Relaxed surfaces of BP (R3m)

Miller indices refer to the conventional cell with roughly a = 3.2 Å, c = 23.7 Å. A slab's termination, or an adsorbate's site, needn't be the most stable one. Unless it was free, the lattice is the bulk crystal's, which may come from another functional.

A (10-11) slab (15 B and 15 P atoms), relaxed in r2SCAN+rVV10 with the first 10 atoms held:
30
Lattice="3.1919 0 0 -1.5959 7.9576 0 0 0 26.0734" pbc="T T F"
P 0 5.004 10.787
B 0 3.035 11.017
P 0 7.844 12.311
B 0 5.877 12.541
P 0 2.595 12.923
B 0 0.65 13.15
P 1.596 5.324 13.533
B 1.596 3.355 13.762
P 0 0.206 15.057
B 1.596 6.197 15.286
P 0 7.18 6.846
P 0 1.971 7.432
B 0 5.44 7.38
B 0 0.037 7.605
P 1.596 4.653 8.031
B 1.596 2.703 8.245
P 1.596 7.529 9.554
B 1.596 5.573 9.817
P 1.596 2.269 10.18
B 1.596 0.331 10.395
P 1.596 2.916 15.677
B 1.596 0.976 15.889
P 0 5.657 16.277
B 0 3.705 16.478
P 1.596 0.489 17.88
B 0 6.495 18.06
B 0 1.329 18.412
P 0 3.213 18.465
B 1.596 4.116 18.916
P 1.596 5.937 19.031

A (11-20) slab (21 B and 21 P atoms), relaxed in r2SCAN+rVV10:
42
Lattice="5.5285 0 0 1.8428 7.9041 0 0 0 23.2156" pbc="T T F"
P 5.461 1.999 6.635
P 1.88 4.533 6.764
P 5.544 7.2 6.783
B 5.366 0.159 7.108
B 5.767 5.387 7.15
B 1.602 2.729 7.168
P 2.784 1.931 8.411
B 4.611 2.616 8.387
P 4.597 4.577 8.407
B 2.772 5.26 8.394
P 2.806 7.222 8.395
B 4.625 7.898 8.406
P 5.535 1.954 9.996
B 1.85 2.616 10.019
P 1.859 4.595 10.005
B 5.543 5.258 10.018
P 5.541 7.234 10.008
B 1.851 7.903 10.012
P 2.778 1.949 11.608
B 4.619 2.608 11.608
P 4.613 4.59 11.608
B 2.77 5.254 11.608
P 2.783 7.234 11.608
B 4.627 7.896 11.608
P 5.535 1.954 13.22
B 1.85 2.616 13.197
P 1.859 4.595 13.21
B 5.543 5.258 13.198
P 5.541 7.234 13.208
B 1.851 7.903 13.204
P 2.784 1.931 14.805
B 4.611 2.616 14.828
P 4.597 4.577 14.808
B 2.772 5.26 14.821
P 2.806 7.222 14.821
B 4.625 7.898 14.809
B 1.602 2.729 16.047
B 5.366 0.159 16.108
B 5.767 5.387 16.066
P 5.544 7.2 16.432
P 1.88 4.533 16.452
P 5.461 1.999 16.581

A (1 0 -1 13) slab (42 B and 42 P atoms), relaxed in r2SCAN+rVV10 with the first 36 atoms held:
84
Lattice="6.3837 0 0 -1.5959 14.3511 0 0 0 23.2354" pbc="T T F"
P 1.596 1.508 9.865
P 4.788 1.508 9.865
P 0 11.328 10.039
P 3.192 11.328 10.039
B 1.596 12.46 9.997
B 4.788 12.46 9.997
P 0 6.809 10.195
P 3.192 6.809 10.195
B 1.596 7.943 10.15
B 4.788 7.943 10.15
B 1.596 3.412 10.326
B 4.788 3.412 10.326
P 0 3.815 11.387
P 3.192 3.815 11.387
B 1.596 0.416 11.519
B 4.788 0.416 11.519
P 1.596 13.636 11.561
P 4.788 13.636 11.561
P 1.596 9.117 11.718
P 4.788 9.117 11.718
B 0 10.25 11.673
B 3.192 10.25 11.673
B 0 5.719 11.848
B 3.192 5.719 11.848
P 1.596 6.122 12.91
P 4.788 6.122 12.91
B 0 2.723 13.042
B 3.192 2.723 13.042
P 1.596 1.592 13.084
P 4.788 1.592 13.084
P 0 11.424 13.24
P 3.192 11.424 13.24
B 1.596 12.558 13.195
B 4.788 12.558 13.195
B 1.596 8.026 13.371
B 4.788 8.026 13.371
P 0.432 11.229 6.744
P 2.76 11.228 6.742
P -0.001 6.649 6.859
P 3.194 6.649 6.858
P 0 2.142 7.009
P 3.192 2.142 6.999
B 1.596 7.603 7.302
B 4.788 7.616 7.292
B 1.596 3.102 7.449
B 4.787 3.102 7.449
B 0.062 12.871 7.539
B 3.129 12.869 7.539
P 4.787 13.507 8.278
P 1.596 13.644 8.34
B 3.163 10.194 8.449
P 1.597 9.045 8.524
P 4.788 9.104 8.451
B 0.029 10.192 8.45
B 0 5.64 8.62
B 3.191 5.641 8.62
P 1.596 4.539 8.673
P 4.787 4.539 8.673
B 0 1.08 8.762
B 3.192 1.152 8.799
P 3.192 8.422 14.416
P 0 8.458 14.435
P -0.001 3.94 14.621
P 3.193 3.939 14.622
B 1.596 5.052 14.593
B 4.788 5.054 14.592
B 4.788 0.537 14.693
B 1.596 0.441 14.801
P 1.646 13.716 14.787
P 4.738 13.716 14.786
B 3.192 10.315 14.955
B 0 10.391 14.971
B 0 7.085 15.777
B 3.192 7.069 15.78
B 0 2.558 15.915
B 3.192 2.557 15.915
B 2.328 12.331 15.962
B 4.056 12.33 15.962
P 1.6 10.622 16.105
P 4.783 10.622 16.105
P 1.593 6.153 16.319
P 4.79 6.152 16.319
P 1.596 1.638 16.431
P 4.788 1.625 16.408

A (01-15) slab (15 B and 15 P atoms), relaxed in r2SCAN+rVV10 with the first 11 atoms held:
30
Lattice="3.1919 0 0 1.5959 9.1487 0 0 0 25.3193" pbc="T T F"
B 3.192 8.17 11.06
B 3.192 4.982 11.335
B 3.192 1.771 11.596
P 1.596 0.733 12.058
P 3.192 6.673 12.321
P 3.192 3.482 12.594
B 1.596 6.778 13.448
B 1.596 3.59 13.723
B 1.596 0.379 13.985
P 1.596 8.49 14.446
P 1.596 5.281 14.709
P 1.596 3.73 7.188
B 3.192 4.777 7.184
P 3.192 8.984 7.468
P 3.192 6.596 7.895
B 3.192 0.251 8.597
B 1.596 6.423 9.023
B 1.596 3.13 9.131
P 3.192 2.049 9.557
P 1.596 8.07 10
P 1.596 4.851 10.196
P 1.596 2.08 14.914
B 3.192 5.436 15.859
B 3.192 2.185 16.015
B 1.596 8.114 16.426
P 3.192 7.108 16.912
P 3.192 3.897 17.108
P 3.191 0.688 17.391
B 1.596 3.188 17.857
B 1.596 1.521 18.002
